Relaxed surfaces of YNiSi3 (Cmmm)

Miller indices refer to the conventional cell with roughly a = 3.9 Å, b = 20.9 Å, c = 3.9 Å. A slab's termination, or an adsorbate's site, needn't be the most stable one. Unless it was free, the lattice is the bulk crystal's, which may come from another functional.

A (131) slab (8 Ni, 24 Si and 8 Y atoms), relaxed in r2SCAN:
40
Lattice="5.5734 0 0 -1.42 11.2662 0 0 0 23.9475" pbc="T T F"
Si 4.22 8.073 7.707
Ni 2.736 4.266 7.942
Si 1.532 0.452 8.074
Si 3.953 0.463 8.136
Y -0.086 5.429 8.111
Y 1.336 9.087 8.156
Si 2.705 6.421 8.314
Si 1.208 2.753 8.378
Si 4.274 2.754 8.412
Ni 4.113 10.192 8.467
Ni -0.007 3.179 10.305
Si 1.366 7.06 10.285
Si -0.15 10.649 10.357
Si 2.872 10.641 10.39
Y 2.762 4.353 10.642
Y 4.14 7.982 10.687
Si 1.425 1.635 11.019
Si 4.117 1.646 10.995
Si -0.012 5.281 11.073
Ni 1.356 9.147 11.147
Ni 2.797 2.119 12.801
Si 4.165 5.985 12.874
Si 2.728 9.631 12.929
Si 0.037 9.62 12.952
Y 0.013 3.284 13.26
Y 1.391 6.914 13.305
Si 1.281 0.625 13.558
Si 4.304 0.617 13.591
Ni 4.161 8.087 13.642
Si 2.788 4.206 13.662
Ni 0.04 1.075 15.481
Si -0.121 8.512 15.536
Si 1.448 4.845 15.634
Si 2.945 8.513 15.569
Y 2.818 2.179 15.791
Y 4.239 5.837 15.837
Si 0.2 10.803 15.811
Si 2.622 10.814 15.873
Ni 1.418 7 16.006
Si -0.066 3.193 16.241

A (111) slab (8 Ni, 24 Si and 8 Y atoms), relaxed in r2SCAN:
40
Lattice="5.5734 0 0 1.3845 10.5544 0 0 0 25.7429" pbc="T T F"
Ni 5.525 2.808 7.901
Y 2.755 3.924 7.859
Si 5.614 5.016 7.883
Si 4.026 1.432 8.734
Si 1.468 1.454 8.784
Si 2.57 9.698 8.996
Si 5.705 9.678 8.977
Si 4.146 6.096 9.356
Y 1.34 7.099 9.629
Ni 4.131 8.311 9.748
Ni 2.805 2.338 10.481
Y 5.566 3.539 10.563
Si 2.807 4.576 10.71
Si 5.473 9.203 11.441
Si 1.343 1.003 11.515
Si 2.879 9.204 11.47
Si 4.224 0.995 11.56
Si 1.388 5.697 12.247
Y 4.183 6.68 12.387
Ni 1.382 7.93 12.582
Ni 5.611 1.889 13.161
Y 2.811 3.139 13.356
Si 5.605 4.121 13.496
Si 2.769 8.823 14.183
Si 5.651 8.816 14.228
Si 1.521 0.616 14.302
Si 4.115 0.614 14.273
Si 4.187 5.242 15.033
Y 1.428 6.28 15.18
Ni 4.188 7.481 15.262
Ni 2.863 1.507 15.995
Y 5.653 2.72 16.114
Si 2.848 3.722 16.387
Si 4.423 0.121 16.747
Si 1.288 0.14 16.766
Si 2.967 8.387 17.009
Si 5.525 8.365 16.959
Ni 1.468 7.01 17.842
Si 1.38 4.803 17.86
Y 4.238 5.895 17.884

A (101) slab (16 Ni, 48 Si and 16 Y atoms), relaxed in r2SCAN:
80
Lattice="5.5734 0 0 0 20.9241 0 0 0 25.0533" pbc="T T F"
Si 4.22 5.891 7.587
Si 4.22 15.033 7.587
Y 1.376 6.972 7.728
Y 1.376 13.952 7.728
Si 1.175 1.158 7.882
Si 4.336 1.16 7.881
Ni 4.158 8.075 7.93
Ni 4.158 12.849 7.93
Si 1.175 19.766 7.882
Si 4.336 19.764 7.881
Ni 2.75 2.324 8.914
Si 2.756 4.584 8.872
Si 2.756 16.34 8.872
Ni 2.75 18.6 8.914
Y 5.526 3.564 9.003
Si 2.68 9.289 9.036
Si 2.68 11.635 9.036
Y 5.526 17.36 9.003
Si 0.074 9.284 9.058
Si 0.074 11.64 9.058
Si 4.103 1.181 10.443
Si 1.429 5.883 10.449
Si 1.429 15.041 10.449
Si 4.103 19.743 10.443
Si 1.463 1.181 10.456
Y 4.185 6.929 10.458
Y 4.185 13.995 10.458
Si 1.463 19.743 10.456
Ni 1.415 8.122 10.553
Ni 1.415 12.802 10.553
Ni 5.57 2.292 11.761
Y 2.794 3.533 11.774
Si 0.001 4.547 11.792
Si 2.87 9.29 11.803
Si 5.519 9.289 11.777
Si 2.87 11.634 11.803
Si 5.519 11.635 11.777
Si 0.001 16.377 11.792
Y 2.794 17.391 11.774
Ni 5.57 18.632 11.761
Si 1.355 1.172 13.25
Si 4.279 1.173 13.277
Si 4.223 5.915 13.261
Y 1.431 6.929 13.28
Ni 4.228 8.17 13.293
Ni 4.228 12.754 13.293
Y 1.431 13.995 13.28
Si 4.223 15.009 13.261
Si 1.355 19.752 13.25
Si 4.279 19.751 13.277
Ni 2.809 2.34 14.5
Ni 2.809 18.584 14.5
Y 0.04 3.533 14.595
Si 2.796 4.579 14.604
Si 0.121 9.281 14.61
Si 2.762 9.281 14.597
Si 0.121 11.643 14.61
Si 2.762 11.643 14.597
Si 2.796 16.345 14.604
Y 0.04 17.391 14.595
Si 1.545 1.173 16.017
Si 4.15 1.178 15.995
Si 4.15 19.746 15.995
Si 1.545 19.751 16.017
Y 4.271 6.898 16.051
Ni 1.475 8.138 16.14
Ni 1.475 12.786 16.14
Y 4.271 14.026 16.051
Si 1.468 5.878 16.181
Si 1.468 15.046 16.181
Ni 0.066 2.387 17.124
Ni 0.066 18.537 17.124
Si 3.049 9.304 17.171
Si 5.461 9.302 17.173
Si 3.049 11.62 17.171
Si 5.461 11.622 17.173
Y 2.848 3.49 17.325
Y 2.848 17.434 17.325
Si 0.005 4.571 17.466
Si 0.005 16.353 17.466

A (001) slab (6 Ni, 18 Si and 6 Y atoms), relaxed in r2SCAN with the first 10 atoms held:
30
Lattice="3.9284 0 0 -1.9642 10.462 0 0 0 25.1839" pbc="T T F"
Si 1.964 1.175 11.604
Y 0 3.534 11.604
Y 1.964 6.929 11.604
Si 0 9.287 11.604
Si 0 1.176 13.58
Ni 1.964 2.296 13.58
Si 1.964 4.554 13.58
Si 0 5.908 13.58
Ni 0 8.166 13.58
Si 1.964 9.286 13.58
Y 0 3.439 7.641
Y 1.964 7.023 7.641
Si 1.964 1.205 7.662
Si 0 9.257 7.662
Si 0 1.173 9.463
Si 1.964 4.558 9.538
Si 0 5.904 9.538
Si 1.965 9.289 9.463
Ni 1.964 2.32 9.696
Ni 0 8.142 9.696
Si 1.964 1.161 15.538
Si 0 9.301 15.538
Y 0.001 3.577 15.615
Y 1.964 6.885 15.615
Si 0 1.185 17.409
Ni 1.964 2.325 17.415
Ni 0.001 8.137 17.415
Si 1.965 9.277 17.409
Si 1.964 4.566 17.767
Si 0 5.896 17.767
